Relaxed surfaces of Au2GaAsGe3 (Pmma)

Miller indices refer to the conventional cell with roughly a = 4.0 Å, b = 4.0 Å, c = 18.7 Å. A slab's termination, or an adsorbate's site, needn't be the most stable one. Unless it was free, the lattice is the bulk crystal's, which may come from another functional.

A (001) slab (2 As, 4 Au, 2 Ga and 6 Ge atoms), relaxed in RPBE:
14
Lattice="4.0057 0 0 0 4.1269 0 0 0 31.8684" pbc="T T F"
Au 0 1.032 7.292
Au 2.003 3.095 7.478
Ga 0 3.095 9.118
As 0 1.032 10.72
Ge 2.003 1.032 12.276
Ge 2.003 3.095 13.722
Ge 0 3.095 15.21
Ge 0 1.032 16.658
Ge 2.003 1.032 18.146
Ge 2.003 3.095 19.592
As 0 3.095 21.148
Ga 0 1.032 22.75
Au 2.003 1.032 24.39
Au 0 3.095 24.577

A (001) slab with OH added as an adsorbate (4 As, 8 Au, 4 Ga, 12 Ge, 1 H and 1 O atoms), relaxed in RPBE with the first 22 atoms held:
30
Lattice="4.0057 4.1269 0 -4.0057 4.1269 0 0 0 31.8684" pbc="T T F"
Au 0 1.032 6.042
Au 0 5.159 6.042
Au -2.003 3.095 6.228
Au 2.003 3.095 6.228
Ga 0 3.095 7.868
Ga 0 7.222 7.868
As 0 1.032 9.47
As 0 5.159 9.47
Ge -2.003 5.159 11.026
Ge 2.003 5.159 11.026
Ge -2.003 3.095 12.472
Ge 2.003 3.095 12.472
Ge 0 3.095 13.96
Ge 0 7.222 13.96
Ge 0 1.032 15.408
Ge 0 5.159 15.408
Ge -2.003 5.159 16.896
Ge 2.003 5.159 16.896
Ge -2.003 3.095 18.342
Ge 2.003 3.095 18.342
As 0 3.095 19.898
As 0 7.222 19.898
Ga -0.105 1.04 21.46
Ga 0.105 5.167 21.46
Au -2.003 4.729 22.752
Au 2.003 6.037 22.916
Au 0.308 3.639 23.689
Au -0.308 7.766 23.689
O 2.003 3.149 25.018
H 2.003 2.19 25.193

A (001) slab with OH added as an adsorbate (4 As, 8 Au, 4 Ga, 12 Ge, 1 H and 1 O atoms), relaxed in RPBE with the first 22 atoms held:
30
Lattice="4.0057 4.1269 0 -4.0057 4.1269 0 0 0 31.8684" pbc="T T F"
Au 0 1.032 6.042
Au 0 5.159 6.042
Au -2.003 3.095 6.228
Au 2.003 3.095 6.228
Ga 0 3.095 7.868
Ga 0 7.222 7.868
As 0 1.032 9.47
As 0 5.159 9.47
Ge -2.003 5.159 11.026
Ge 2.003 5.159 11.026
Ge -2.003 3.095 12.472
Ge 2.003 3.095 12.472
Ge 0 3.095 13.96
Ge 0 7.222 13.96
Ge 0 1.032 15.408
Ge 0 5.159 15.408
Ge -2.003 5.159 16.896
Ge 2.003 5.159 16.896
Ge -2.003 3.095 18.342
Ge 2.003 3.095 18.342
As 0 3.095 19.898
As 0 7.222 19.898
Ga 0.218 1.032 21.515
Ga -0.274 5.159 21.502
Au 1.994 5.159 22.954
Au 0.008 3.097 23.253
Au 0.008 7.22 23.253
Au -1.98 5.159 23.388
O -2.485 5.159 25.431
H -1.655 5.159 25.94

A (001) slab with OH added as an adsorbate (4 As, 8 Au, 4 Ga, 12 Ge, 1 H and 1 O atoms), relaxed in RPBE with the first 22 atoms held:
30
Lattice="4.0057 4.1269 0 -4.0057 4.1269 0 0 0 31.8684" pbc="T T F"
Au 0 1.032 6.042
Au 0 5.159 6.042
Au -2.003 3.095 6.228
Au 2.003 3.095 6.228
Ga 0 3.095 7.868
Ga 0 7.222 7.868
As 0 1.032 9.47
As 0 5.159 9.47
Ge -2.003 5.159 11.026
Ge 2.003 5.159 11.026
Ge -2.003 3.095 12.472
Ge 2.003 3.095 12.472
Ge 0 3.095 13.96
Ge 0 7.222 13.96
Ge 0 1.032 15.408
Ge 0 5.159 15.408
Ge -2.003 5.159 16.896
Ge 2.003 5.159 16.896
Ge -2.003 3.095 18.342
Ge 2.003 3.095 18.342
As 0 3.095 19.898
As 0 7.222 19.898
Ga 0 0.992 21.454
Ga 0 5.148 21.539
Au -2.044 4.88 23.09
Au 2.044 4.88 23.09
Au 0 2.921 23.251
Au 0 6.84 23.48
O 0 0.203 24.97
H 0 8.065 25.863

A (001) slab (4 As, 8 Au, 4 Ga and 12 Ge atoms), relaxed in RPBE with the first 22 atoms held:
28
Lattice="4.0057 4.1269 0 -4.0057 4.1269 0 0 0 31.8684" pbc="T T F"
Au 0 1.032 6.042
Au 0 5.159 6.042
Au -2.003 3.095 6.228
Au 2.003 3.095 6.228
Ga 0 3.095 7.868
Ga 0 7.222 7.868
As 0 1.032 9.47
As 0 5.159 9.47
Ge -2.003 5.159 11.026
Ge 2.003 5.159 11.026
Ge -2.003 3.095 12.472
Ge 2.003 3.095 12.472
Ge 0 3.095 13.96
Ge 0 7.222 13.96
Ge 0 1.032 15.408
Ge 0 5.159 15.408
Ge -2.003 5.159 16.896
Ge 2.003 5.159 16.896
Ge -2.003 3.095 18.342
Ge 2.003 3.095 18.342
As 0 3.095 19.898
As 0 7.222 19.898
Ga -0.002 1.032 21.558
Ga 0.002 5.159 21.558
Au -2.003 4.513 23.019
Au 2.003 5.828 23.012
Au 0.619 3.099 23.187
Au -0.619 7.226 23.187
